Cs2TlGaSe6 (Cm)

This crystal was built from KTlSe3 (Cmc21; itself a constructed crystal) by replacing 50% of the Tl by Ga in an ordered pattern, then replacing K by Cs.

Method
Our DFT code relaxed the cell in PBEsol, with our DFT code's soft PAW datasets, plane waves to 420 eV, Gaussian smearing of 0.02 eV. A copy was also relaxed with the hybrid HSE06 (VASP) and the machine-learned potential PET-OMat-S.

Computing times, on virtual CPUs of a shared AMD EPYC server
Method | k-points | One run
PBEsol (our DFT code) | 5×5×4 | 93 s on 1 CPU
HISS (our DFT code) | 3×3×2 | 83 s on 2 CPUs
HSE06 (VASP) | 3×3×2 | not given
PET-OMat-S | n/a | under 1 s on 1 CPU
One run is the wall time to compute the 10-atom cell from scratch, at fixed geometry with those k-points, plus any analysis of its bands, orbitals and charges, which differs between methods. Semilocal runs correct the energies, forces and stresses of HISS (our DFT code) and HSE06 (VASP) for a coarse k-mesh, and a single run's time leaves them out.

Spin-orbit coupling is left out of the properties listed below, though the crystal holds Tl. The HSE06 k-mesh is coarse, which can put its gap about 0.1 eV off.

Properties
Property | Method and value
Band gap (eV) | PBEsol gives 0.00, HSE06 gives 0.69
Formation energy (eV/atom) | PBEsol gives −0.480, HSE06 gives −0.530, PET-OMat-S gives −0.513
Volume per atom (Å³) | PBEsol gives 32.23, HSE06 gives 35.93, PET-OMat-S gives 36.54
Bulk modulus (GPa) | PBEsol gives 16, PET-OMat-S gives 13

It has no band gap in PBEsol. The hybrid HISS in our DFT code disagrees on the band gap, giving 1.03 eV. r2SCAN in our DFT code has no result, as its relaxation didn't settle in 14 steps. MS1 in the program VASP has no result, as its relaxation didn't settle in 14 steps.

Stability
At 0 K, PBEsol finds no imaginary vibration at the zone centre.

Structure
Monoclinic, Cm (No. 8), with a = 12.006 Å, b = 7.557 Å, c = 7.205 Å, β = 99.5°
Cs 2a (0.8572, 0, 0.475), 2a (0.1391, 0, 0.023)
Se 2a (0.7987, 0, 0.952), 2a (0.2131, 0, 0.537), 4b (0.4016, 0.235, 0.087), 4b (0.1108, 0.267, 0.600)
Ga 2a (0.5134, 0, 0.332)
Tl 2a (0.4538, 0, 0.795)